Relaxed point defects in Os5B6 (P63/mmc)

Each is one defect in a periodic cell, named by the atoms that it adds and removes. Nearby atoms may have rearranged, and its site needn't be the most stable one. Unless it was free, the lattice is the bulk crystal's, which may come from another functional.

Cu in place of one Os atom (B108CuOs89), relaxed in r2SCAN:
198
Lattice="-8.7003 0 0 4.3501 -7.5347 0 0 0 30.0703" pbc="T T T"
B -2.898 -6.697 0.387
B 0.001 -6.696 0.39
B 2.901 -6.697 0.387
B -4.349 -4.185 0.387
B -1.449 -4.185 0.387
B 1.451 -4.185 0.387
B -5.799 -1.674 0.39
B -2.898 -1.674 0.39
B 0.001 -1.674 0.387
Os -4.349 -5.859 1.817
Os -1.45 -5.858 1.815
Os 1.452 -5.858 1.815
Os -5.8 -3.35 1.815
Os -2.898 -3.35 1.815
Os 0.001 -3.348 1.816
Os -7.251 -0.837 1.815
Os -4.349 -0.836 1.816
Os -1.447 -0.837 1.815
B -2.897 -6.698 3.261
B 0.001 -6.693 3.263
B 2.899 -6.698 3.261
B -4.349 -4.182 3.261
B -1.447 -4.184 3.27
B 1.449 -4.184 3.269
B -5.802 -1.676 3.262
B -2.895 -1.676 3.263
B 0.001 -1.676 3.269
Os -4.349 -5.86 4.688
Os -1.451 -5.861 4.668
Os 1.454 -5.861 4.668
Os -5.796 -3.349 4.668
Os -2.902 -3.349 4.668
Os 0.001 -3.348 4.671
Os -7.249 -0.834 4.668
Os -4.349 -0.836 4.663
Os -1.449 -0.833 4.668
B -2.911 -6.69 6.085
B 0.001 -6.706 6.092
B 2.914 -6.69 6.086
B -4.349 -4.199 6.085
B -1.458 -4.191 6.111
B 1.461 -4.191 6.11
B -5.791 -1.669 6.091
B -2.907 -1.669 6.092
B 0.001 -1.663 6.111
Cu -4.348 -5.859 7.518
Os -1.447 -5.863 7.518
Os 1.45 -5.863 7.518
Os -5.797 -3.344 7.518
Os -2.901 -3.345 7.518
Os 0.002 -3.348 7.518
Os -7.245 -0.837 7.518
Os -4.349 -0.837 7.518
Os -1.452 -0.836 7.518
B 0.001 -6.706 8.944
B 2.914 -6.69 8.95
B -1.458 -4.191 8.925
B 1.461 -4.191 8.925
B -5.79 -1.669 8.945
B -2.907 -1.669 8.944
B 0.001 -1.663 8.925
B -2.91 -6.691 8.951
B -4.349 -4.198 8.951
Os -4.349 -5.86 10.349
Os -1.451 -5.862 10.368
Os 1.454 -5.861 10.368
Os -5.796 -3.349 10.368
Os -2.902 -3.349 10.368
Os 0.001 -3.348 10.365
Os -7.248 -0.834 10.368
Os -4.349 -0.836 10.374
Os -1.449 -0.834 10.368
B -2.896 -6.698 11.775
B 0.002 -6.693 11.774
B 2.899 -6.698 11.775
B -4.349 -4.182 11.775
B -1.447 -4.184 11.766
B 1.449 -4.184 11.767
B -5.802 -1.676 11.774
B -2.895 -1.676 11.774
B 0.001 -1.676 11.767
Os -4.349 -5.859 13.219
Os -1.45 -5.858 13.221
Os 1.452 -5.858 13.221
Os -5.8 -3.35 13.221
Os -2.898 -3.35 13.221
Os 0.001 -3.348 13.22
Os -7.251 -0.837 13.221
Os -4.349 -0.836 13.22
Os -1.447 -0.837 13.221
B -2.898 -6.697 14.649
B 0.001 -6.696 14.646
B 2.901 -6.697 14.649
B -4.349 -4.185 14.649
B -1.449 -4.185 14.649
B 1.451 -4.185 14.649
B -5.799 -1.674 14.646
B -2.899 -1.674 14.646
B 0.001 -1.674 14.649
B -4.349 -5.86 15.42
B -1.449 -5.86 15.421
B 1.451 -5.86 15.421
B -5.799 -3.348 15.421
B -2.899 -3.348 15.421
B 0.001 -3.348 15.421
B -7.249 -0.836 15.421
B -4.349 -0.836 15.419
B -1.449 -0.836 15.421
Os -2.898 -6.697 16.849
Os 0.001 -6.698 16.847
Os 2.901 -6.697 16.848
Os -4.349 -4.185 16.849
Os -1.449 -4.185 16.848
Os 1.451 -4.185 16.848
Os -5.798 -1.673 16.847
Os -2.899 -1.673 16.847
Os 0.001 -1.674 16.848
B -4.349 -5.86 18.295
B -1.449 -5.86 18.296
B 1.451 -5.86 18.296
B -5.799 -3.348 18.296
B -2.899 -3.348 18.296
B 0.001 -3.348 18.296
B -7.249 -0.837 18.296
B -4.349 -0.836 18.297
B -1.449 -0.837 18.296
Os -2.899 -6.697 19.698
Os 0.001 -6.697 19.697
Os 2.901 -6.697 19.698
Os -4.349 -4.185 19.698
Os -1.449 -4.185 19.698
Os 1.451 -4.185 19.698
Os -5.799 -1.674 19.697
Os -2.899 -1.674 19.697
Os 0.001 -1.674 19.698
B -4.349 -5.86 21.126
B -1.449 -5.859 21.126
B 1.451 -5.859 21.126
B -5.799 -3.348 21.126
B -2.899 -3.348 21.126
B 0.001 -3.348 21.126
B -7.249 -0.837 21.126
B -4.349 -0.836 21.127
B -1.448 -0.837 21.126
Os -2.899 -6.697 22.553
Os 0.001 -6.697 22.553
Os 2.901 -6.697 22.553
Os -4.349 -4.185 22.553
Os -1.449 -4.185 22.553
Os 1.451 -4.185 22.553
Os -5.799 -1.674 22.553
Os -2.899 -1.674 22.553
Os 0.001 -1.674 22.553
B -4.349 -5.86 23.981
B -1.449 -5.859 23.98
B 1.451 -5.859 23.98
B -5.799 -3.348 23.98
B -2.899 -3.348 23.98
B 0.001 -3.348 23.98
B -7.249 -0.837 23.98
B -4.349 -0.836 23.98
B -1.448 -0.837 23.98
Os -2.899 -6.697 25.409
Os 0.001 -6.697 25.409
Os 2.901 -6.697 25.408
Os -4.349 -4.185 25.409
Os -1.449 -4.185 25.409
Os 1.451 -4.185 25.409
Os -5.799 -1.674 25.409
Os -2.899 -1.674 25.409
Os 0.001 -1.674 25.409
B -4.349 -5.86 26.812
B -1.449 -5.86 26.81
B 1.451 -5.859 26.81
B -5.799 -3.348 26.81
B -2.899 -3.348 26.81
B 0.001 -3.348 26.81
B -7.249 -0.837 26.81
B -4.349 -0.837 26.809
B -1.449 -0.837 26.81
Os -2.898 -6.697 28.258
Os 0.001 -6.698 28.259
Os 2.901 -6.697 28.258
Os -4.349 -4.185 28.258
Os -1.449 -4.185 28.258
Os 1.451 -4.185 28.258
Os -5.798 -1.673 28.259
Os -2.9 -1.673 28.259
Os 0.001 -1.674 28.258
B -4.349 -5.86 29.686
B -1.449 -5.86 29.686
B 1.451 -5.86 29.686
B -5.799 -3.348 29.686
B -2.899 -3.348 29.686
B 0.001 -3.348 29.685
B -7.249 -0.836 29.686
B -4.349 -0.836 29.688
B -1.449 -0.836 29.686

Cu in place of one B atom (B107CuOs90), relaxed in r2SCAN:
198
Lattice="-8.7003 0 0 4.3501 -7.5347 0 0 0 30.0703" pbc="T T T"
B -2.9 -6.698 0.387
B 0 -6.697 0.386
B 2.9 -6.698 0.387
B -4.35 -4.186 0.387
B -1.45 -4.186 0.386
B 1.45 -4.186 0.386
B -5.8 -1.674 0.386
B -2.9 -1.674 0.386
B 0 -1.674 0.386
Os -4.35 -5.86 1.807
Os -1.45 -5.86 1.811
Os 1.45 -5.86 1.811
Os -5.801 -3.349 1.811
Os -2.9 -3.349 1.811
Os 0 -3.349 1.811
Os -7.25 -0.838 1.811
Os -4.35 -0.837 1.811
Os -1.45 -0.838 1.811
B -2.9 -6.697 3.254
B 0 -6.698 3.255
B 2.9 -6.697 3.254
B -4.35 -4.186 3.254
B -1.45 -4.186 3.256
B 1.45 -4.186 3.256
B -5.8 -1.674 3.255
B -2.9 -1.674 3.255
B 0 -1.675 3.256
Os -4.35 -5.86 4.644
Os -1.45 -5.86 4.654
Os 1.45 -5.86 4.654
Os -5.8 -3.349 4.654
Os -2.9 -3.349 4.654
Os 0 -3.349 4.655
Os -7.25 -0.837 4.654
Os -4.35 -0.837 4.654
Os -1.45 -0.837 4.654
B -2.901 -6.697 6.077
B 0 -6.698 6.081
B 2.901 -6.697 6.077
B -4.35 -4.187 6.077
B -1.45 -4.186 6.082
B 1.45 -4.186 6.082
B -5.8 -1.674 6.081
B -2.9 -1.674 6.081
B 0 -1.674 6.082
Os -4.35 -5.86 7.48
Os -1.449 -5.86 7.503
Os 1.449 -5.86 7.503
Os -5.8 -3.348 7.503
Os -2.9 -3.348 7.503
Os 0 -3.349 7.506
Os -7.25 -0.838 7.503
Os -4.35 -0.837 7.504
Os -1.451 -0.838 7.503
B -2.901 -6.697 8.919
B 0 -6.698 8.929
B 2.901 -6.697 8.919
B -4.35 -4.186 8.919
B -1.449 -4.186 8.932
B 1.449 -4.186 8.932
B -5.8 -1.674 8.929
B -2.9 -1.674 8.929
B 0 -1.675 8.932
Os -4.35 -5.86 10.298
Os -1.449 -5.86 10.353
Os 1.449 -5.86 10.353
Os -5.801 -3.349 10.353
Os -2.899 -3.349 10.353
Os 0 -3.349 10.36
Os -7.25 -0.838 10.353
Os -4.35 -0.837 10.356
Os -1.45 -0.838 10.353
B -2.909 -6.692 11.74
B 2.909 -6.692 11.74
B -4.35 -4.196 11.74
B 0 -6.698 11.756
B -1.451 -4.187 11.76
B 1.451 -4.187 11.76
B -5.8 -1.674 11.756
B -2.9 -1.674 11.756
B 0 -1.673 11.76
Os -4.35 -5.86 13.072
Os -1.441 -5.865 13.206
Os 1.441 -5.865 13.206
Os -5.801 -3.338 13.206
Os -2.899 -3.338 13.206
Os 0 -3.349 13.217
Os -7.242 -0.843 13.206
Os -4.35 -0.837 13.213
Os -1.459 -0.843 13.206
B -2.828 -6.739 14.618
B 2.828 -6.739 14.618
B -1.453 -4.188 14.647
B 1.453 -4.188 14.647
B -4.35 -4.102 14.618
B 0 -1.67 14.647
B 0 -6.695 14.653
B -5.803 -1.676 14.653
B -2.898 -1.676 14.653
Cu -4.35 -5.86 15.392
B -1.454 -5.869 15.424
B 1.454 -5.869 15.424
B -5.791 -3.348 15.424
B -2.909 -3.348 15.424
B 0 -3.349 15.425
B -7.245 -0.83 15.424
B -4.35 -0.837 15.423
B -1.456 -0.83 15.424
Os -2.806 -6.752 16.924
Os 2.806 -6.752 16.924
Os 0 -6.69 16.859
Os -1.46 -4.192 16.856
Os 1.46 -4.192 16.856
Os -4.35 -4.078 16.924
Os -5.807 -1.678 16.859
Os -2.893 -1.678 16.859
Os 0 -1.663 16.856
B -4.35 -5.86 18.252
B -1.441 -5.862 18.33
B 1.441 -5.862 18.33
B -5.803 -3.34 18.33
B -2.897 -3.34 18.33
B 0 -3.349 18.301
B -7.244 -0.844 18.33
B -4.35 -0.837 18.312
B -1.456 -0.844 18.33
Os -2.905 -6.694 19.732
Os 0 -6.697 19.722
Os 2.905 -6.694 19.732
Os -4.35 -4.192 19.732
Os -1.448 -4.185 19.717
Os 1.448 -4.185 19.717
Os -5.8 -1.674 19.722
Os -2.9 -1.674 19.722
Os 0 -1.676 19.717
B -4.35 -5.86 21.142
B -1.455 -5.862 21.145
B 1.455 -5.862 21.145
B -5.796 -3.352 21.145
B -2.904 -3.352 21.145
B 0 -3.349 21.142
B -7.252 -0.832 21.145
B -4.35 -0.837 21.145
B -1.449 -0.832 21.145
Os -2.902 -6.696 22.577
Os 0 -6.697 22.568
Os 2.902 -6.696 22.577
Os -4.35 -4.188 22.577
Os -1.45 -4.186 22.568
Os 1.45 -4.186 22.568
Os -5.801 -1.675 22.568
Os -2.9 -1.675 22.568
Os 0 -1.674 22.568
B -4.35 -5.86 23.994
B -1.451 -5.861 23.991
B 1.451 -5.861 23.991
B -5.799 -3.349 23.991
B -2.901 -3.349 23.991
B 0 -3.349 23.989
B -7.25 -0.836 23.991
B -4.35 -0.837 23.987
B -1.45 -0.836 23.991
Os -2.9 -6.698 25.422
Os 0 -6.697 25.418
Os 2.9 -6.698 25.422
Os -4.35 -4.186 25.422
Os -1.45 -4.186 25.418
Os 1.45 -4.186 25.418
Os -5.8 -1.674 25.418
Os -2.9 -1.674 25.418
Os 0 -1.674 25.418
B -4.35 -5.86 26.818
B -1.45 -5.86 26.816
B 1.45 -5.86 26.816
B -5.8 -3.349 26.816
B -2.9 -3.349 26.816
B 0 -3.349 26.816
B -7.25 -0.837 26.816
B -4.35 -0.837 26.815
B -1.45 -0.837 26.816
Os -2.899 -6.698 28.262
Os 0 -6.697 28.261
Os 2.899 -6.698 28.262
Os -4.35 -4.185 28.262
Os -1.45 -4.186 28.261
Os 1.45 -4.186 28.261
Os -5.801 -1.675 28.261
Os -2.9 -1.675 28.261
Os 0 -1.674 28.261
B -4.35 -5.86 29.684
B -1.45 -5.86 29.686
B 1.45 -5.86 29.686
B -5.8 -3.349 29.686
B -2.9 -3.349 29.686
B 0 -3.349 29.686
B -7.25 -0.837 29.686
B -4.35 -0.837 29.686
B -1.45 -0.837 29.686
